Relaxed point defects in Sc3Al (P63/mmc)

Each is one defect in a periodic cell, named by the atoms that it adds and removes. Nearby atoms may have rearranged, and its site needn't be the most stable one. Unless it was free, the lattice is the bulk crystal's, which may come from another functional.

One Sc vacancy (Al12Sc35), relaxed in PBEsol:
47
Lattice="0 0 9.9569 9.3556 5.4015 0 -9.3556 5.4015 0" pbc="T T T"
Sc 1.63 1.181 1.245
Sc -3.18 3.59 1.245
Al -0.142 3.605 1.245
Al -6.237 3.665 1.245
Sc -1.506 6.326 1.245
Sc 1.545 6.347 1.245
Sc 4.692 6.347 1.245
Sc 7.743 6.326 1.245
Sc -4.748 6.582 1.245
Al -2.977 9.006 1.245
Sc 0.062 8.992 1.245
Sc 1.592 4.372 3.579
Sc 4.645 4.372 3.579
Sc -7.744 4.521 3.702
Sc -4.73 4.521 3.702
Sc -1.477 4.485 3.736
Sc 7.714 4.485 3.736
Al 0.03 7.196 3.721
Al 6.207 7.196 3.721
Sc 3.119 7.268 3.748
Sc -0.06 1.841 3.772
Al -6.237 7.156 3.81
Sc -3.059 7.242 3.772
Sc -1.615 0.938 6.223
Sc -3.131 3.53 6.223
Sc 3.119 3.547 6.223
Al 0.02 3.593 6.223
Al 6.217 3.593 6.223
Sc 1.509 6.248 6.223
Sc 4.728 6.248 6.223
Sc -7.752 6.295 6.223
Sc -4.722 6.295 6.223
Sc -1.504 6.34 6.223
Sc 0.013 8.932 6.223
Al 3.119 8.989 6.223
Al -6.237 7.156 8.637
Sc -0.06 1.841 8.674
Sc -7.744 4.521 8.744
Sc -4.73 4.521 8.744
Sc -1.477 4.485 8.71
Sc 7.714 4.485 8.71
Sc -3.059 7.242 8.674
Al 0.03 7.196 8.725
Al 6.207 7.196 8.725
Sc 3.119 7.268 8.698
Sc 1.592 4.372 8.867
Sc 4.645 4.372 8.867

One Al vacancy (Al11Sc36, net moment 4.4 μB), relaxed in PBEsol:
47
Lattice="0 0 9.9569 9.3556 5.4015 0 -9.3556 5.4015 0" pbc="T T T"
Sc -3.164 3.55 1.245
Sc 3.164 3.55 1.245
Al -6.237 3.601 1.245
Al 6.237 3.601 1.245
Sc -7.729 6.288 1.245
Sc -4.726 6.329 1.245
Sc 4.726 6.329 1.245
Sc 7.729 6.288 1.245
Sc -1.537 6.367 1.245
Sc 1.537 6.367 1.245
Sc 0 8.947 1.245
Al -3.113 1.803 3.737
Al 3.113 1.803 3.737
Sc -7.75 4.478 3.731
Sc -4.722 4.472 3.731
Sc 4.722 4.472 3.731
Sc 7.75 4.478 3.731
Al 0 7.196 3.737
Sc -3.116 7.254 3.731
Sc 3.116 7.254 3.731
Sc 0 1.843 3.798
Sc -1.523 4.48 3.798
Sc 1.523 4.48 3.798
Sc -3.127 3.549 6.223
Sc 3.127 3.549 6.223
Al -6.237 3.601 6.223
Al 0 3.601 6.223
Al 6.237 3.601 6.223
Sc -7.747 6.32 6.223
Sc -4.729 6.331 6.223
Sc -1.519 6.335 6.223
Sc 1.519 6.335 6.223
Sc 4.729 6.331 6.223
Sc 7.747 6.32 6.223
Sc 0 8.943 6.223
Sc 0 1.843 8.648
Sc -1.523 4.48 8.648
Sc 1.523 4.48 8.648
Al -3.113 1.803 8.709
Al 3.113 1.803 8.709
Sc -7.75 4.478 8.715
Sc -4.722 4.472 8.715
Sc 4.722 4.472 8.715
Sc 7.75 4.478 8.715
Al 0 7.196 8.709
Sc -3.116 7.254 8.715
Sc 3.116 7.254 8.715
